Relaxed structures: Os(0001) on LiCl(110) (rock salt structure)

The metal film is strained to fit the substrate, and the learned potential PET-MAD placed it. DFT then relaxed the substrate's upper half and the film's two nearest planes, with the rest of the film rigid.

The interface (30 Cl, 30 Li and 68 Os atoms), relaxed in r2SCAN+rVV10:
128
Lattice="7.184 0 0 0 15.2395 0 0 0 27.2972" pbc="T T F"
Cl 3.584 2.537 5.5
Cl 7.176 2.537 5.5
Cl 3.584 7.617 5.5
Cl 7.176 7.617 5.5
Cl 3.584 12.697 5.5
Cl 7.176 12.697 5.5
Li 3.587 5.066 5.786
Li 7.179 5.066 5.786
Li 3.587 10.146 5.786
Li 7.179 10.146 5.786
Li 3.587 15.226 5.786
Li 7.179 15.226 5.786
Li 1.779 2.533 7.188
Li 5.371 2.533 7.188
Li 1.779 7.612 7.188
Li 5.371 7.612 7.188
Li 1.779 12.692 7.188
Li 5.371 12.692 7.188
Cl 1.789 -0.002 7.337
Cl 5.381 -0.002 7.337
Cl 1.789 5.078 7.337
Cl 5.381 5.078 7.337
Cl 1.789 10.158 7.337
Cl 5.381 10.158 7.337
Li 0 0 9.146
Li 3.592 0 9.146
Cl 0 2.54 9.146
Cl 3.592 2.54 9.146
Li 0 5.08 9.146
Li 3.592 5.08 9.146
Cl 0 7.62 9.146
Cl 3.592 7.62 9.146
Li 0 10.16 9.146
Li 3.592 10.16 9.146
Cl 0 12.7 9.146
Cl 3.592 12.7 9.146
Cl 5.359 0.024 10.924
Li 1.733 2.514 10.922
Li 5.343 2.497 10.945
Cl 1.791 5.058 10.93
Li 1.832 7.619 10.914
Cl 1.815 10.182 10.946
Li 1.8 12.712 10.939
Li 5.408 12.717 10.906
Cl 1.792 15.223 10.926
Cl 5.388 5.058 10.979
Li 5.426 7.624 10.968
Cl 5.407 10.125 10.954
Li 3.604 5.044 12.63
Li 0.016 5.134 12.634
Li 3.58 10.096 12.613
Cl 7.158 12.696 12.575
Li 0.021 15.214 12.618
Cl 7.095 2.392 12.71
Cl 3.363 2.543 12.731
Cl 0.178 7.56 12.694
Cl 3.593 7.659 12.697
Li 0.014 10.214 12.663
Cl 3.723 12.787 12.712
Li 3.562 15.218 12.655
Os 4.626 0.782 15.341
Os 7.143 1.737 15.277
Os 2.548 2.612 15.308
Os 0.779 7.116 15.294
Os 3.375 7.987 15.285
Os 5.889 8.93 15.345
Os 1.263 9.829 15.344
Os 6.325 11.551 15.343
Os 4.186 13.38 15.29
Os 6.756 14.275 15.338
Os 2.084 15.154 15.336
Os 5.05 3.563 15.358
Os 0.423 4.439 15.354
Os 2.926 5.292 15.36
Os 5.466 6.151 15.352
Os 3.776 10.667 15.361
Os 1.649 12.479 15.361
Os 0.536 0.245 17.403
Os 3.078 1.127 17.429
Os 5.613 2.026 17.43
Os 0.97 2.922 17.408
Os 3.495 3.831 17.415
Os 6.038 4.722 17.424
Os 1.377 5.624 17.424
Os 3.921 6.516 17.431
Os 6.457 7.413 17.433
Os 1.811 8.306 17.408
Os 4.341 9.207 17.404
Os 6.879 10.098 17.417
Os 2.228 10.991 17.443
Os 4.767 11.897 17.433
Os 0.121 12.793 17.434
Os 2.656 13.696 17.417
Os 5.185 14.588 17.403
Os 4.623 0.83 19.574
Os 7.159 1.726 19.574
Os 2.51 2.623 19.574
Os 5.046 3.519 19.574
Os 0.397 4.416 19.574
Os 2.933 5.312 19.574
Os 5.468 6.208 19.574
Os 0.82 7.105 19.574
Os 3.355 8.001 19.574
Os 5.891 8.898 19.574
Os 1.242 9.794 19.574
Os 3.778 10.691 19.574
Os 6.313 11.587 19.574
Os 1.665 12.484 19.574
Os 4.201 13.38 19.574
Os 6.736 14.277 19.574
Os 2.088 15.173 19.574
Os 0.538 0.232 21.73
Os 3.074 1.129 21.73
Os 5.609 2.025 21.73
Os 0.961 2.922 21.73
Os 3.496 3.818 21.73
Os 6.032 4.714 21.73
Os 1.383 5.611 21.73
Os 3.919 6.507 21.73
Os 6.454 7.404 21.73
Os 1.806 8.3 21.73
Os 4.341 9.197 21.73
Os 6.877 10.093 21.73
Os 2.229 10.989 21.73
Os 4.764 11.886 21.73
Os 0.116 12.782 21.73
Os 2.651 13.679 21.73
Os 5.187 14.575 21.73

The substrate's slab alone (30 Cl and 30 Li atoms), relaxed in r2SCAN+rVV10:
60
Lattice="7.184 0 0 0 15.2395 0 0 0 27.2972" pbc="T T F"
Cl 3.584 2.537 5.5
Cl 7.176 2.537 5.5
Cl 3.584 7.617 5.5
Cl 7.176 7.617 5.5
Cl 3.584 12.697 5.5
Cl 7.176 12.697 5.5
Li 3.587 5.066 5.786
Li 7.179 5.066 5.786
Li 3.587 10.146 5.786
Li 7.179 10.146 5.786
Li 3.587 15.226 5.786
Li 7.179 15.226 5.786
Li 1.779 2.533 7.188
Li 5.371 2.533 7.188
Li 1.779 7.612 7.188
Li 5.371 7.612 7.188
Li 1.779 12.692 7.188
Li 5.371 12.692 7.188
Cl 1.789 -0.002 7.337
Cl 5.381 -0.002 7.337
Cl 1.789 5.078 7.337
Cl 5.381 5.078 7.337
Cl 1.789 10.158 7.337
Cl 5.381 10.158 7.337
Li 0 0 9.146
Li 3.592 0 9.146
Cl 0 2.54 9.146
Cl 3.592 2.54 9.146
Li 0 5.08 9.146
Li 3.592 5.08 9.146
Cl 0 7.62 9.146
Cl 3.592 7.62 9.146
Li 0 10.16 9.146
Li 3.592 10.16 9.146
Cl 0 12.7 9.146
Cl 3.592 12.7 9.146
Cl 1.793 0.001 10.953
Cl 5.385 0.001 10.953
Cl 1.793 5.081 10.953
Cl 5.385 5.081 10.953
Cl 1.793 10.161 10.953
Cl 5.385 10.161 10.953
Li 1.777 2.536 11.1
Li 5.369 2.536 11.1
Li 1.777 7.616 11.1
Li 5.369 7.616 11.1
Li 1.777 12.696 11.1
Li 5.369 12.696 11.1
Li 3.585 5.041 12.503
Li 7.177 5.041 12.503
Li 3.585 10.121 12.503
Li 7.177 10.121 12.503
Li 3.585 15.201 12.503
Li 7.177 15.201 12.503
Cl 3.576 2.545 12.787
Cl 7.168 2.545 12.787
Cl 3.576 7.624 12.787
Cl 7.168 7.624 12.787
Cl 3.576 12.704 12.787
Cl 7.168 12.704 12.787

The strained film alone (68 Os atoms), relaxed in r2SCAN+rVV10:
68
Lattice="7.184 0 0 0 15.2395 0 0 0 27.2972" pbc="T T F"
Os 4.61 0.812 15.116
Os 7.146 1.709 15.116
Os 2.497 2.605 15.116
Os 5.033 3.502 15.116
Os 0.384 4.398 15.116
Os 2.92 5.295 15.116
Os 5.455 6.191 15.116
Os 0.807 7.088 15.116
Os 3.342 7.984 15.116
Os 5.878 8.88 15.116
Os 1.229 9.777 15.116
Os 3.765 10.673 15.116
Os 6.3 11.57 15.116
Os 1.652 12.466 15.116
Os 4.188 13.363 15.116
Os 6.723 14.259 15.116
Os 2.075 15.155 15.116
Os 0.528 0.222 17.208
Os 3.064 1.119 17.208
Os 5.599 2.015 17.208
Os 0.951 2.912 17.208
Os 3.486 3.808 17.208
Os 6.022 4.705 17.208
Os 1.374 5.601 17.208
Os 3.909 6.497 17.208
Os 6.445 7.394 17.208
Os 1.796 8.29 17.208
Os 4.332 9.187 17.208
Os 6.867 10.083 17.208
Os 2.219 10.98 17.208
Os 4.754 11.876 17.208
Os 0.106 12.773 17.208
Os 2.641 13.669 17.208
Os 5.177 14.565 17.208
Os 4.61 0.811 19.358
Os 7.146 1.707 19.358
Os 2.497 2.603 19.358
Os 5.033 3.5 19.358
Os 0.384 4.396 19.358
Os 2.92 5.293 19.358
Os 5.455 6.189 19.358
Os 0.807 7.086 19.358
Os 3.342 7.982 19.358
Os 5.878 8.879 19.358
Os 1.229 9.775 19.358
Os 3.765 10.671 19.358
Os 6.3 11.568 19.358
Os 1.652 12.464 19.358
Os 4.187 13.361 19.358
Os 6.723 14.257 19.358
Os 2.075 15.154 19.358
Os 0.525 0.213 21.514
Os 3.061 1.109 21.514
Os 5.596 2.006 21.514
Os 0.948 2.902 21.514
Os 3.483 3.799 21.514
Os 6.019 4.695 21.514
Os 1.37 5.592 21.514
Os 3.906 6.488 21.514
Os 6.441 7.385 21.514
Os 1.793 8.281 21.514
Os 4.328 9.178 21.514
Os 6.864 10.074 21.514
Os 2.215 10.97 21.514
Os 4.751 11.867 21.514
Os 0.103 12.763 21.514
Os 2.638 13.66 21.514
Os 5.174 14.556 21.514
